Relaxed crystal structures

Np2O2S (P-3m1), relaxed in r2SCAN:
{"group": "P-3m1", "cell": {"a": 3.927, "c": 6.839}, "sites": [["Np", "2d", "1/3", "2/3", 0.2783], ["O", "2d", "1/3", "2/3", 0.6272], ["S", "1a", 0, 0, 0]]}
